Relaxed crystal structures

GdCuPb (P63mc), relaxed in r2SCAN:
{"group": "P6_3mc", "cell": {"a": 4.608, "c": 7.45}, "sites": [["Gd", "2a", 0, 0, 0], ["Cu", "2b", "1/3", "2/3", 0.1756], ["Pb", "2b", "1/3", "2/3", 0.7695]]}
